Relaxed structures from a DFT study of these cases:
- I in place of one Ta atom 0.8 Å below the Si-terminated TaSi2(10-12) surface
- I in place of one Ta atom 4.2 Å below the Si-terminated TaSi2(10-12) surface

They can include metastable forms, forms that only their symmetry keeps from distorting, and reference structures, such as a clean host or a free molecule. Many lattices were held, and may come from another functional. Learned potentials proposed many of the starting structures, and made any amorphous part.

A slab (1 I, 52 Si and 23 Ta atoms), relaxed in rev-vdW-DF2 with the first 24 atoms held:
76
Lattice="9.6002 0 0 0 10.607 0 0 0 23.9" pbc="T T F"
Si 1.147 6.573 5.538
Si 5.947 6.573 5.538
Si 3.547 10.157 5.5
Si 8.347 10.157 5.5
Si 2.4 2.47 5.988
Si 7.2 2.47 5.988
Si 3.654 5.536 6.361
Si 8.454 5.536 6.361
Ta 1.2 9.047 6.38
Ta 6 9.047 6.38
Ta 0 1.433 6.81
Ta 4.8 1.433 6.81
Ta 1.2 4.425 7.24
Ta 6 4.425 7.24
Si 3.654 7.937 7.259
Si 8.454 7.937 7.259
Si 2.4 0.395 7.632
Si 7.2 0.395 7.632
Si 3.547 3.315 8.12
Si 8.347 3.315 8.12
Si 1.147 6.899 8.082
Si 5.947 6.899 8.082
Si 0 9.819 8.569
Si 4.8 9.819 8.569
Si 1.258 2.265 8.921
Si 6.055 2.261 8.919
Ta 3.59 5.794 8.976
Ta 8.391 5.792 8.992
Ta 2.393 8.768 9.412
Ta 7.192 8.778 9.411
Ta 3.603 1.162 9.829
Ta 8.398 1.156 9.825
Si 1.252 4.678 9.814
Si 6.05 4.666 9.832
Si 4.797 7.76 10.23
Si 0.001 7.761 10.261
Si 3.543 3.655 10.641
Si 1.135 0.038 10.709
Si 5.928 0.05 10.713
Si 8.325 3.657 10.682
Si 7.145 6.575 11.148
Si 2.368 6.614 11.151
Ta 1.202 2.546 11.532
Ta 6.031 2.542 11.522
Si 3.639 9.633 11.55
Si 8.428 9.622 11.564
Ta 0.002 5.555 11.917
Ta 4.777 5.552 11.955
Si 3.684 1.44 12.423
Si 8.453 1.449 12.425
Ta 5.98 8.529 12.462
Ta 1.126 8.521 12.559
Si 2.402 4.492 12.755
Si 7.279 4.497 12.988
Si 1.149 0.46 13.212
Si 5.959 0.433 13.307
Si 3.493 7.413 13.329
Si 8.195 7.309 13.354
Si 4.815 3.372 13.607
Si 9.542 3.455 13.658
Ta 3.576 9.894 14.099
Ta 8.359 9.923 14.097
Si 1.276 6.291 14.165
Si 5.959 6.345 14.18
Ta 2.423 2.314 14.489
Ta 7.262 2.319 14.557
Ta 3.615 5.26 14.914
Si 6.048 9.076 15.132
Si 0.116 1.263 15.337
Si 1.248 9.644 15.264
Si 4.787 1.094 15.407
Si 9.453 7.778 15.369
Si 1.234 4.274 15.601
Si 4.139 7.708 15.678
Si 5.115 3.371 15.943
I 8.263 4.113 16.687

A slab (1 I, 52 Si and 23 Ta atoms), relaxed in rev-vdW-DF2 with the first 24 atoms held:
76
Lattice="9.6002 0 0 0 10.607 0 0 0 23.9" pbc="T T F"
Si 1.147 6.573 5.538
Si 5.947 6.573 5.538
Si 3.547 10.157 5.5
Si 8.347 10.157 5.5
Si 2.4 2.47 5.988
Si 7.2 2.47 5.988
Si 3.654 5.536 6.361
Si 8.454 5.536 6.361
Ta 1.2 9.047 6.38
Ta 6 9.047 6.38
Ta 0 1.433 6.81
Ta 4.8 1.433 6.81
Ta 1.2 4.425 7.24
Ta 6 4.425 7.24
Si 3.654 7.937 7.259
Si 8.454 7.937 7.259
Si 2.4 0.395 7.632
Si 7.2 0.395 7.632
Si 3.547 3.315 8.12
Si 8.347 3.315 8.12
Si 1.147 6.899 8.082
Si 5.947 6.899 8.082
Si 0 9.819 8.569
Si 4.8 9.819 8.569
Si 1.25 2.261 8.931
Si 6.051 2.259 8.921
Ta 3.587 5.789 8.976
Ta 8.393 5.789 8.969
Ta 2.387 8.775 9.405
Ta 7.193 8.765 9.406
Ta 3.603 1.162 9.823
Si 1.246 4.672 9.821
Si 6.048 4.673 9.82
Ta 8.395 1.161 9.859
Si 4.789 7.751 10.207
Si 9.586 7.751 10.23
Si 1.122 0.045 10.713
Si 5.936 0.044 10.724
Si 3.544 3.648 10.688
Si 8.329 3.642 10.709
Si 2.363 6.584 11.146
Si 7.192 6.55 11.164
Ta 5.983 2.533 11.495
Ta 1.175 2.545 11.553
Si 3.655 9.643 11.552
Si 8.443 9.643 11.568
Ta 4.799 5.574 11.937
Ta 0.014 5.544 11.959
Si 3.668 1.43 12.412
Ta 1.172 8.533 12.438
Ta 5.978 8.515 12.386
Si 8.28 1.481 12.569
Si 2.407 4.511 12.773
Si 7.157 4.488 12.823
Si 3.527 7.408 13.246
Si 1.092 0.416 13.263
Si 8.339 7.383 13.306
Si 6.058 0.426 13.356
Si -0.001 3.32 13.748
Si 4.945 3.199 13.86
Ta 3.568 9.872 14.124
Si 5.992 6.41 14.216
Ta 8.362 9.844 14.166
Si 1.204 6.334 14.279
Ta 2.451 2.335 14.453
Ta 3.645 5.209 14.891
Ta 8.405 5.259 14.943
Si 5.956 8.823 14.986
Si 1.228 8.85 15.108
Si 4.807 1.227 15.332
Si 0.997 0.592 15.664
Si 1.165 4.294 15.742
Si 3.751 7.678 15.661
Si 8.744 7.652 15.732
Si 6.025 4.543 15.773
I 8.016 0.906 16.503

A slab (1 I, 52 Si and 23 Ta atoms), relaxed in rev-vdW-DF2 with the first 24 atoms held:
76
Lattice="9.6002 0 0 0 10.607 0 0 0 23.9" pbc="T T F"
Si 1.147 6.573 5.538
Si 5.947 6.573 5.538
Si 3.547 10.157 5.5
Si 8.347 10.157 5.5
Si 2.4 2.47 5.988
Si 7.2 2.47 5.988
Si 3.654 5.536 6.361
Si 8.454 5.536 6.361
Ta 1.2 9.047 6.38
Ta 6 9.047 6.38
Ta 0 1.433 6.81
Ta 4.8 1.433 6.81
Ta 1.2 4.425 7.24
Ta 6 4.425 7.24
Si 3.654 7.937 7.259
Si 8.454 7.937 7.259
Si 2.4 0.395 7.632
Si 7.2 0.395 7.632
Si 3.547 3.315 8.12
Si 8.347 3.315 8.12
Si 1.147 6.899 8.082
Si 5.947 6.899 8.082
Si 0 9.819 8.569
Si 4.8 9.819 8.569
Si 1.252 2.263 8.923
Si 6.047 2.249 8.951
Ta 3.593 5.789 8.961
Ta 8.382 5.795 8.979
Ta 2.408 8.765 9.429
Ta 7.194 8.783 9.391
Ta 3.604 1.156 9.825
Ta 8.409 1.171 9.819
Si 1.235 4.674 9.818
Si 6.067 4.667 9.824
Si 9.567 7.768 10.23
Si 4.871 7.736 10.359
Si 1.14 0.056 10.714
Si 3.543 3.641 10.653
Si 8.341 3.664 10.666
Si 5.93 0.002 10.772
Si 2.367 6.569 11.124
Si 7.083 6.729 11.138
Ta 1.202 2.547 11.53
Ta 6.012 2.5 11.581
Si 3.678 9.645 11.586
Si 8.432 9.644 11.574
Ta 4.768 5.509 11.925
Ta 9.53 5.605 11.943
Si 3.657 1.439 12.419
Si 8.441 1.418 12.425
Ta 1.192 8.533 12.4
Si 7.173 4.512 12.746
Si 2.374 4.532 12.753
Si 3.525 7.454 13.196
Si 1.105 0.384 13.258
Si 6.049 0.126 13.399
Si 8.147 7.471 13.359
Si 0.013 3.312 13.728
Si 4.791 3.282 13.82
Si 1.216 6.372 14.125
Si 6.027 6.294 14.155
Ta 8.48 9.902 14.174
Ta 3.426 9.967 14.161
Ta 2.404 2.303 14.452
Ta 7.198 2.357 14.479
Ta 8.416 5.219 14.876
Ta 3.644 5.334 14.881
Si 1.271 8.695 15.078
Si 4.934 1.242 15.278
Si 9.493 1.479 15.361
Si 3.953 7.82 15.538
Si 1.227 4.376 15.649
Si 5.986 4.397 15.722
Si 8.921 7.57 15.795
Si 1.726 0.227 16.185
I 7.132 9.339 16.678

A slab (1 I, 52 Si and 23 Ta atoms), relaxed in rev-vdW-DF2 with the first 24 atoms held:
76
Lattice="9.6002 0 0 0 10.607 0 0 0 23.9" pbc="T T F"
Si 1.147 6.573 5.538
Si 5.947 6.573 5.538
Si 3.547 10.157 5.5
Si 8.347 10.157 5.5
Si 2.4 2.47 5.988
Si 7.2 2.47 5.988
Si 3.654 5.536 6.361
Si 8.454 5.536 6.361
Ta 1.2 9.047 6.38
Ta 6 9.047 6.38
Ta 0 1.433 6.81
Ta 4.8 1.433 6.81
Ta 1.2 4.425 7.24
Ta 6 4.425 7.24
Si 3.654 7.937 7.259
Si 8.454 7.937 7.259
Si 2.4 0.395 7.632
Si 7.2 0.395 7.632
Si 3.547 3.315 8.12
Si 8.347 3.315 8.12
Si 1.147 6.899 8.082
Si 5.947 6.899 8.082
Si 0 9.819 8.569
Si 4.8 9.819 8.569
Si 1.248 2.261 8.93
Si 6.051 2.253 8.936
Ta 3.589 5.793 8.964
Ta 8.381 5.793 8.987
Ta 2.411 8.763 9.44
Ta 7.197 8.778 9.382
Ta 3.598 1.153 9.833
Ta 8.41 1.17 9.823
Si 1.232 4.677 9.82
Si 6.058 4.67 9.824
Si 9.562 7.761 10.212
Si 4.877 7.731 10.337
Si 1.127 0.048 10.736
Si 5.939 0.014 10.72
Si 3.532 3.645 10.666
Si 8.344 3.662 10.673
Si 2.39 6.575 11.145
Si 7.074 6.717 11.142
Ta 1.194 2.542 11.543
Ta 6.009 2.51 11.55
Si 3.688 9.648 11.601
Si 8.429 9.626 11.572
Ta 4.777 5.515 11.942
Ta 9.566 5.604 11.958
Si 3.63 1.437 12.409
Si 8.456 1.413 12.444
Ta 1.167 8.509 12.371
Si 7.193 4.5 12.747
Si 2.351 4.542 12.751
Si 6.028 0.281 13.245
Si 3.592 7.468 13.19
Si 1.137 0.367 13.344
Si 8.187 7.443 13.279
Si 4.817 3.325 13.756
Si 9.582 3.293 13.768
Si 6.009 6.231 14.191
Si 1.147 6.449 14.238
Ta 3.54 9.879 14.177
Ta 8.378 9.894 14.199
Ta 7.178 2.323 14.514
Ta 2.394 2.352 14.45
Ta 3.553 5.209 14.897
Ta 8.396 5.258 14.892
Si 1.17 8.996 15.017
Si 4.81 1.341 15.194
Si 0.148 1.38 15.428
Si 3.151 7.585 15.598
Si 1.157 4.365 15.699
Si 8.864 7.65 15.696
I 5.886 8.82 15.681
Si 5.932 4.357 15.752
Si 7.794 0.67 16.464

A slab (1 I, 52 Si and 23 Ta atoms), relaxed in rev-vdW-DF2 with the first 24 atoms held:
76
Lattice="9.6002 0 0 0 10.607 0 0 0 23.9" pbc="T T F"
Si 1.147 6.573 5.538
Si 5.947 6.573 5.538
Si 3.547 10.157 5.5
Si 8.347 10.157 5.5
Si 2.4 2.47 5.988
Si 7.2 2.47 5.988
Si 3.654 5.536 6.361
Si 8.454 5.536 6.361
Ta 1.2 9.047 6.38
Ta 6 9.047 6.38
Ta 0 1.433 6.81
Ta 4.8 1.433 6.81
Ta 1.2 4.425 7.24
Ta 6 4.425 7.24
Si 3.654 7.937 7.259
Si 8.454 7.937 7.259
Si 2.4 0.395 7.632
Si 7.2 0.395 7.632
Si 3.547 3.315 8.12
Si 8.347 3.315 8.12
Si 1.147 6.899 8.082
Si 5.947 6.899 8.082
Si 0 9.819 8.569
Si 4.8 9.819 8.569
Si 1.251 2.269 8.934
Si 5.997 2.229 8.952
Ta 3.601 5.792 8.976
Ta 8.399 5.797 8.975
Ta 2.407 8.757 9.432
Ta 7.218 8.758 9.41
Ta 3.573 1.144 9.824
Si 1.277 4.672 9.84
Ta 8.42 1.153 9.873
Si 6.075 4.654 9.862
Si 4.817 7.727 10.242
Si 0.011 7.756 10.228
Si 8.424 3.725 10.632
Si 5.817 10.457 10.644
Si 1.156 0.035 10.746
Si 3.582 3.664 10.695
Si 2.403 6.568 11.165
Si 7.2 6.61 11.157
Ta 1.215 2.557 11.563
Si 3.638 9.61 11.613
Si 8.444 9.602 11.604
I 6.372 1.997 11.927
Ta 0.027 5.59 11.997
Ta 4.832 5.601 12.007
Si 3.501 1.385 12.412
Ta 1.192 8.487 12.434
Ta 5.98 8.527 12.483
Si 8.861 1.263 12.631
Si 2.418 4.536 12.813
Si 7.194 4.607 12.811
Si 3.542 7.404 13.341
Si 8.342 7.405 13.329
Si 1.299 0.247 13.582
Si 0.055 3.339 13.831
Si 4.852 3.463 13.86
Si 6.085 0.051 14.064
Ta 8.482 9.832 14.232
Ta 3.652 9.857 14.182
Si 1.209 6.404 14.327
Si 6.01 6.376 14.329
Ta 7.256 2.342 14.513
Ta 2.454 2.359 14.51
Ta 8.423 5.246 14.982
Ta 3.596 5.29 15.007
Si 1.26 8.778 15.113
Si 6.083 8.623 15.276
Si 0.086 1.377 15.429
Si 4.811 1.503 15.412
Si 1.203 4.345 15.774
Si 6.01 4.388 15.833
Si 3.799 7.699 15.785
Si 8.639 7.653 15.766

A slab (1 I, 52 Si and 23 Ta atoms), relaxed in rev-vdW-DF2 with the first 24 atoms held:
76
Lattice="9.6002 0 0 0 10.607 0 0 0 23.9" pbc="T T F"
Si 1.147 6.573 5.538
Si 5.947 6.573 5.538
Si 3.547 10.157 5.5
Si 8.347 10.157 5.5
Si 2.4 2.47 5.988
Si 7.2 2.47 5.988
Si 3.654 5.536 6.361
Si 8.454 5.536 6.361
Ta 1.2 9.047 6.38
Ta 6 9.047 6.38
Ta 0 1.433 6.81
Ta 4.8 1.433 6.81
Ta 1.2 4.425 7.24
Ta 6 4.425 7.24
Si 3.654 7.937 7.259
Si 8.454 7.937 7.259
Si 2.4 0.395 7.632
Si 7.2 0.395 7.632
Si 3.547 3.315 8.12
Si 8.347 3.315 8.12
Si 1.147 6.899 8.082
Si 5.947 6.899 8.082
Si 0 9.819 8.569
Si 4.8 9.819 8.569
Si 1.239 2.264 8.936
Ta 3.59 5.791 8.963
Ta 8.388 5.782 8.983
Si 5.994 2.208 9.085
Ta 2.394 8.767 9.415
Ta 7.194 8.766 9.402
Ta 3.554 1.142 9.815
Ta 8.422 1.143 9.832
Si 6.071 4.632 9.825
Si 1.222 4.668 9.821
Si 4.82 7.743 10.223
Si 9.59 7.759 10.215
Si 3.44 3.685 10.593
Si 1.12 0.035 10.735
Si 5.978 0.133 10.67
Si 8.291 3.648 10.68
Si 2.387 6.571 11.142
Si 7.174 6.619 11.137
Si 3.684 9.611 11.546
Ta 1.175 2.548 11.573
Si 8.418 9.654 11.572
Ta 0.037 5.571 11.977
Ta 4.805 5.551 11.961
Si 3.336 1.251 12.427
Ta 1.184 8.489 12.419
Ta 5.983 8.591 12.438
Si 8.48 1.414 12.472
I 5.561 2.707 12.475
Si 2.446 4.464 12.826
Si 7.312 4.689 12.813
Si 3.545 7.38 13.271
Si 8.351 7.425 13.28
Si 1.092 0.33 13.403
Si 9.594 3.288 13.824
Si 5.936 0.16 14.017
Ta 3.508 9.819 14.13
Si 5.949 6.315 14.225
Ta 8.371 9.862 14.173
Si 1.234 6.402 14.288
Ta 2.373 2.311 14.559
Ta 7.264 2.304 14.643
Ta 3.6 5.243 14.979
Ta 8.444 5.274 14.984
Si 1.168 8.815 15.072
Si 6.117 8.598 15.155
Si 4.777 3.002 15.34
Si 0.056 1.333 15.411
Si 3.874 7.677 15.714
Si 8.636 7.7 15.718
Si 1.173 4.387 15.753
Si 4.41 0.83 15.952
Si 6.184 4.666 16.053
